Relaxed structures: F-43m ZnTe(110) on F-43m ScPdSb(100)

3 cells of ZnTe(110) on 4 of ScPdSb(100), with [001] along [001]; the film is strained by +4.0% and −2.0% in the plane and −1.2% along its normal. The learned potential PET-MAD placed the film on the substrate, for up to three pairs of terminations. DFT then relaxed up to 6 Å on each side of the interface, with the rest of the substrate held and the rest of the film rigid, and the same atoms of each slab alone.

The interface (28 Pd, 28 Sb, 28 Sc, 27 Te and 27 Zn atoms), relaxed in r2SCAN+rVV10:
138
Lattice="4.4745 4.4745 0 -8.949 8.949 0 0 0 53.76" pbc="T T F"
Pd -2.234 4.467 6.866
Pd -6.708 8.941 6.866
Sb 2.239 2.369 7.977
Sb 2.238 6.57 7.981
Sb -2.235 6.844 7.977
Sb -2.236 11.044 7.981
Sc 0.072 4.474 8.136
Sc 4.404 4.475 8.134
Sc -4.403 8.949 8.136
Sc -0.071 8.95 8.134
Pd 0.001 2.236 9.664
Pd -4.473 6.71 9.664
Pd 0 6.711 9.664
Pd -4.475 11.185 9.664
Sc 2.238 2.242 11.2
Sb -4.474 4.473 11.231
Sb -0.002 4.473 11.231
Sc -2.237 6.716 11.2
Sc 2.238 6.709 11.2
Sb -8.948 8.948 11.231
Sb -4.476 8.948 11.231
Sc -2.236 11.184 11.2
Pd -2.237 4.474 12.786
Pd 2.237 4.474 12.786
Pd -6.712 8.949 12.786
Pd -2.237 8.949 12.786
Sc 0 0 14.368
Sb -2.237 2.237 14.368
Sb 2.237 2.237 14.368
Sc -4.474 4.475 14.368
Sc 0 4.474 14.368
Sb -6.712 6.712 14.368
Sb -2.237 6.712 14.368
Sc -4.474 8.949 14.368
Pd 0 2.237 15.95
Pd -4.474 6.712 15.95
Pd 0 6.712 15.95
Pd -4.474 11.186 15.95
Sb 0 0 17.532
Sc -2.237 2.237 17.532
Sc 2.237 2.237 17.532
Sb -4.474 4.475 17.532
Sb 0 4.474 17.532
Sc -6.712 6.712 17.532
Sc -2.237 6.712 17.532
Sb -4.474 8.949 17.532
Pd -2.237 4.474 19.114
Pd 2.237 4.474 19.114
Pd -6.712 8.949 19.114
Pd -2.237 8.949 19.114
Sc 0 0 20.696
Sb -2.237 2.237 20.696
Sb 2.237 2.237 20.696
Sc -4.474 4.475 20.696
Sc 0 4.474 20.696
Sb -6.712 6.712 20.696
Sb -2.237 6.712 20.696
Sc -4.474 8.949 20.696
Pd 0 2.237 22.278
Pd -4.474 6.712 22.278
Pd 0 6.712 22.278
Pd -4.474 11.186 22.278
Sc 2.216 2.224 23.846
Sb -4.497 8.943 23.849
Sc -2.249 11.152 23.844
Sb 0.011 4.477 23.88
Sb 4.448 4.454 23.852
Sc -2.245 6.719 23.858
Sc 2.248 6.69 23.853
Sb -0.005 8.944 23.87
Pd -2.223 4.434 25.396
Pd -6.753 8.826 25.38
Pd -2.267 9.013 25.433
Pd 2.224 4.486 25.465
Sb -2.293 6.689 26.898
Sb -6.633 11.062 26.873
Sb -2.169 2.267 27.022
Sc 0.005 8.741 27.017
Sc -4.519 8.928 27.027
Sc -4.502 13.359 27.029
Sc -0.011 4.757 27.241
Sb -2.289 11.211 27.162
Pd 0.125 2.335 28.425
Pd -4.455 6.493 28.473
Zn -3.907 11.637 29.551
Zn 2.409 6.304 29.848
Zn -1.068 9.028 29.812
Te 2.501 3.639 29.886
Te -0.243 6.411 29.86
Te -3.717 9.028 29.877
Te -7.317 8.525 31.753
Zn 1.477 2.223 31.949
Zn -1.548 5.357 31.914
Te -4.209 5.562 31.901
Te -1.092 2.77 32.05
Zn -4.768 8.11 32.093
Zn 2.138 5.987 34.036
Te -3.488 9.339 34.043
Zn -3.824 11.973 34.007
Te 2.525 3.37 34.072
Te -0.471 6.379 34.081
Zn -0.866 8.96 34.055
Zn 1.383 2.261 36.171
Te -1.234 2.625 36.172
Zn -1.6 5.244 36.171
Te -4.217 5.608 36.172
Zn -4.583 8.227 36.171
Te -7.2 8.591 36.172
Te 2.495 3.371 38.297
Zn 2.129 5.989 38.297
Te -0.488 6.354 38.297
Zn -0.854 8.972 38.297
Te -3.471 9.337 38.297
Zn -3.837 11.955 38.297
Zn 1.383 2.261 40.422
Te -1.234 2.625 40.423
Zn -1.6 5.244 40.422
Te -4.217 5.608 40.423
Zn -4.583 8.227 40.422
Te -7.2 8.591 40.423
Zn 2.119 5.981 42.521
Zn -0.864 8.964 42.521
Zn -3.847 11.947 42.521
Te 2.483 3.362 42.557
Te -0.5 6.345 42.557
Te -3.482 9.328 42.557
Te -1.232 2.635 44.645
Te -4.215 5.618 44.645
Te -7.198 8.601 44.645
Zn 1.389 2.272 44.741
Zn -1.594 5.255 44.741
Zn -4.577 8.238 44.741
Zn 1.796 5.662 46.22
Zn -1.187 8.645 46.22
Zn -4.17 11.628 46.22
Te 2.392 3.274 46.954
Te -0.591 6.257 46.954
Te -3.574 9.24 46.954

The strained slab of F-43m ZnTe(110) alone (27 Te and 27 Zn atoms), relaxed in r2SCAN+rVV10:
54
Lattice="4.4745 4.4745 0 -8.949 8.949 0 0 0 30.72" pbc="T T F"
Te 2.325 3.197 6.708
Te -0.658 6.179 6.703
Te -3.641 9.162 6.705
Zn 1.729 5.583 7.438
Zn -1.254 8.567 7.438
Zn -4.238 11.55 7.44
Zn 1.324 2.196 8.919
Zn -1.659 5.179 8.917
Zn -4.643 8.161 8.918
Te -1.296 2.558 9.012
Te -4.279 5.541 9.012
Te -7.262 8.526 9.013
Te 2.419 3.289 11.099
Zn 2.055 5.907 11.137
Te -0.565 6.271 11.099
Zn -0.928 8.89 11.137
Te -3.547 9.253 11.098
Zn -3.911 11.872 11.138
Zn 1.321 2.188 13.235
Te -1.296 2.553 13.235
Zn -1.662 5.171 13.235
Te -4.279 5.536 13.235
Zn -4.645 8.154 13.235
Te -7.262 8.519 13.235
Te 2.433 3.298 15.361
Zn 2.067 5.917 15.36
Te -0.55 6.281 15.361
Zn -0.916 8.9 15.36
Te -3.533 9.264 15.361
Zn -3.899 11.883 15.36
Zn 1.321 2.188 17.486
Te -1.296 2.553 17.486
Zn -1.662 5.171 17.486
Te -4.279 5.536 17.486
Zn -4.645 8.154 17.486
Te -7.262 8.519 17.486
Te 2.422 3.289 19.621
Zn 2.057 5.908 19.585
Te -0.561 6.272 19.621
Zn -0.925 8.891 19.585
Te -3.544 9.255 19.621
Zn -3.908 11.874 19.585
Te -1.294 2.562 21.709
Te -4.277 5.545 21.709
Te -7.26 8.528 21.709
Zn 1.327 2.2 21.804
Zn -1.656 5.183 21.804
Zn -4.639 8.166 21.804
Zn 1.734 5.59 23.284
Zn -1.249 8.573 23.284
Zn -4.232 11.556 23.284
Te 2.33 3.201 24.017
Te -0.653 6.184 24.017
Te -3.636 9.167 24.017
